Relaxed point defects in MgGeAs2 (I-42d)

Each is one defect in a periodic cell, named by the atoms that it adds and removes. Nearby atoms may have rearranged, and its site needn't be the most stable one. Unless it was free, the lattice is the bulk crystal's, which may come from another functional.

Al in place of one Ge atom (AlAs24Ge11Mg12, charge -1), relaxed in r2SCAN:
48
Lattice="-8.9444 2.9815 -5.5499 -2.9815 8.9444 5.5499 2.9815 8.9444 -5.5499" pbc="T T T"
Mg -5.97 11.921 -11.076
Mg -5.929 8.956 -8.306
Ge -2.981 11.885 -8.336
Mg -6.005 14.884 -8.297
As -7.458 7.305 -6.933
As -4.461 10.593 -6.939
As -7.484 13.26 -6.917
Ge -5.968 5.951 -5.551
Mg -3.018 8.952 -5.58
Al -5.965 11.921 -5.557
Mg -8.933 14.907 -5.569
Mg -8.946 8.96 -5.537
Ge -0.017 11.927 -5.546
Mg -2.986 14.879 -5.514
Ge -5.952 17.874 -5.543
As -4.621 7.445 -4.16
As -7.301 10.41 -4.179
As -1.386 10.437 -4.18
As -4.626 13.417 -4.167
As -7.306 16.391 -4.157
As -7.309 4.468 -4.145
As 1.339 7.461 -4.125
Mg -2.984 5.961 -2.778
Ge -6.004 8.924 -2.792
Ge -0.017 8.989 -2.776
Mg -8.925 11.879 -2.799
Mg -2.997 11.96 -2.79
Ge -5.929 14.903 -2.792
Mg -2.99 17.888 -2.77
As -1.493 1.639 -1.377
As -4.477 4.315 -1.398
As -7.451 7.569 -1.369
As -1.496 7.61 -1.395
As -10.436 10.282 -1.364
As -4.47 10.262 -1.412
As -7.458 13.571 -1.412
As -1.49 13.574 -1.372
As -4.477 16.254 -1.36
Ge -2.985 8.945 0.001
Mg -5.953 11.928 -0.048
Ge -2.975 14.921 0.015
As -1.633 4.474 1.381
As -4.331 7.453 1.396
As -7.567 10.441 1.36
As -1.622 10.432 1.391
As -4.332 13.41 1.382
Ge -2.978 5.96 2.775
Ge -2.98 11.917 2.768

Al in place of one Ge atom (AlAs24Ge11Mg12, charge +1), relaxed in r2SCAN:
48
Lattice="-8.9444 2.9815 -5.5499 -2.9815 8.9444 5.5499 2.9815 8.9444 -5.5499" pbc="T T T"
Mg -6.018 8.901 -8.448
As -4.995 11.039 -7.216
As -6.999 12.833 -7.202
As -7.454 7.352 -6.96
Ge -5.916 6.046 -5.614
Mg -8.944 8.942 -5.52
Mg -2.927 8.916 -5.479
Mg -8.903 14.906 -5.54
Mg -2.946 14.889 -5.462
Ge -5.97 17.877 -5.51
Al -5.999 11.895 -5.116
As -7.293 4.591 -4.277
As 1.316 7.398 -4.288
As -4.624 7.52 -4.157
As -1.32 10.48 -4.155
As -7.278 16.341 -4.15
As -4.549 13.441 -4.064
As -7.399 10.346 -3.999
Ge 0.009 8.831 -2.863
Ge -6.029 3.122 -2.838
Mg -8.878 6.025 -2.803
Mg -2.979 5.977 -2.807
Ge 0 14.902 -2.756
Ge -5.997 8.908 -2.683
Mg -8.977 11.891 -2.661
Mg -2.993 11.893 -2.705
Ge -5.918 14.89 -2.739
As -1.461 1.662 -1.413
As -4.489 4.35 -1.384
As -1.477 7.591 -1.382
As -1.473 13.526 -1.39
As -7.435 13.582 -1.372
As -4.461 16.263 -1.381
As -7.438 7.557 -1.278
As -10.474 10.253 -1.305
As -4.492 10.262 -1.317
Mg -0.013 0.033 0.008
Ge -2.961 3.002 -0.03
Ge -2.958 8.934 0.02
Ge -3.019 14.844 -0.037
Mg -6.017 11.901 0.054
As -1.64 4.471 1.408
As -4.303 7.467 1.425
As -1.564 10.399 1.385
As -4.336 13.385 1.386
As -7.674 10.436 1.478
Ge -2.932 11.934 2.737
Mg -5.949 8.964 2.788

Al in place of one Ge atom (AlAs24Ge11Mg12, atomic moments summing to 0.5 μB), relaxed in r2SCAN:
48
Lattice="-8.9444 2.9815 -5.5499 -2.9815 8.9444 5.5499 2.9815 8.9444 -5.5499" pbc="T T T"
Mg -5.971 11.923 -11.083
Mg -5.941 8.944 -8.319
Ge -2.974 11.889 -8.331
Mg -5.995 14.891 -8.315
As -4.483 10.599 -6.963
As -7.453 7.299 -6.94
As -7.465 13.26 -6.936
Mg -3.021 8.961 -5.577
Ge -5.967 5.944 -5.547
Al -5.962 11.92 -5.518
Ge -0.012 11.925 -5.539
Mg -2.974 14.883 -5.516
Ge -5.95 17.878 -5.53
As -7.307 4.461 -4.155
As -4.629 7.456 -4.173
As -7.3 10.389 -4.188
As -1.384 10.441 -4.184
As -4.629 13.445 -4.168
As -7.295 16.376 -4.163
As 1.338 7.466 -4.136
Mg -2.984 5.956 -2.79
Ge -6.003 8.918 -2.768
Ge -0.018 8.978 -2.764
Mg -8.925 11.873 -2.804
Mg -2.995 11.964 -2.79
Ge -5.935 14.906 -2.758
Ge 0.003 14.911 -2.757
Mg -2.987 17.888 -2.768
As -1.495 1.64 -1.381
As -4.471 4.317 -1.402
As -7.461 7.567 -1.369
As -1.512 7.612 -1.402
As -10.427 10.282 -1.363
As -4.465 10.266 -1.418
As -7.463 13.56 -1.413
As -1.496 13.576 -1.374
As -4.473 16.263 -1.355
Mg -0.005 5.97 0.002
Ge -2.986 8.949 0.013
Mg -5.954 11.926 -0.044
Mg 0.007 11.922 -0.014
Ge -2.98 14.92 0.025
As -1.643 4.489 1.376
As -4.327 7.453 1.393
As -7.564 10.44 1.363
As -1.622 10.432 1.389
As -4.328 13.402 1.377
Ge -2.981 11.915 2.775
